Relaxed crystal structures

MgNi3O6 (P-1), relaxed in r2SCAN:
{"group": "P-1", "cell": {"a": 6.529, "b": 4.828, "c": 7.712, "alpha": 100.88, "beta": 92.86, "gamma": 120.4}, "sites": [["Mg", "2i", 0.2401, 0.9962, 0.2498], ["Ni", "2i", 0.0857, 0.8295, 0.5798], ["Ni", "2i", 0.2622, 0.4991, 0.7454], ["Ni", "2i", 0.4212, 0.1671, 0.9156], ["O", "2i", 0.0369, 0.576, 0.3472], ["O", "2i", 0.1214, 0.0928, 0.8076], ["O", "2i", 0.2261, 0.2093, 0.4982], ["O", "2i", 0.2889, 0.7888, 0.9996], ["O", "2i", 0.4147, 0.9152, 0.6997], ["O", "2i", 0.4411, 0.4181, 0.1443]]}

CuNi3O6 (P-1), relaxed in r2SCAN:
{"group": "P-1", "cell": {"a": 6.16, "b": 4.887, "c": 7.902, "alpha": 107.12, "beta": 92.75, "gamma": 113.77}, "sites": [["Cu", "2i", 0.2446, 0.9994, 0.2479], ["Ni", "2i", 0.0904, 0.8279, 0.5761], ["Ni", "2i", 0.2567, 0.4989, 0.7473], ["Ni", "2i", 0.414, 0.1697, 0.9207], ["O", "2i", 0.0344, 0.5301, 0.3498], ["O", "2i", 0.1127, 0.1227, 0.8019], ["O", "2i", 0.2192, 0.1716, 0.4941], ["O", "2i", 0.2879, 0.8241, 1.0039], ["O", "2i", 0.4067, 0.8807, 0.7008], ["O", "2i", 0.4521, 0.4655, 0.1455]]}

LiTi3O6 (C2/c), relaxed in r2SCAN:
{"group": "C2/c", "cell": {"a": 14.362, "b": 5.556, "c": 5.364, "beta": 98.95}, "sites": [["Li", "4e", 0, 0.8762, 0.25], ["Ti", "4e", 0, 0.3795, 0.25], ["Ti", "8f", 0.1712, 0.1301, 0.0983], ["O", "8f", 0.0687, 0.6348, 0.4594], ["O", "8f", 0.2384, 0.1201, 0.8045], ["O", "8f", 0.0918, 0.1192, 0.3735]]}

LiMn3O6 (C2/c), relaxed in r2SCAN:
{"group": "C2/c", "cell": {"a": 18.286, "b": 8.14, "c": 5.769, "beta": 108.22}, "sites": [["Li", "8f", 0.1647, 0.6259, 0.9005], ["Mn", "4b", 0, 0.5, 0], ["Mn", "4c", 0.25, 0.25, 0], ["Mn", "8f", 0.4197, 0.7474, 0.6885], ["Mn", "8f", 0.1625, 0.0012, 0.6443], ["O", "8f", 0.0921, 0.9867, 0.3271], ["O", "8f", 0.2627, 0.4908, 0.0287], ["O", "8f", 0.4208, 0.9776, 0.6995], ["O", "8f", 0.004, 0.2595, 0.9687], ["O", "8f", 0.1646, 0.765, 0.6221], ["O", "8f", 0.3417, 0.2698, 0.3426]]}
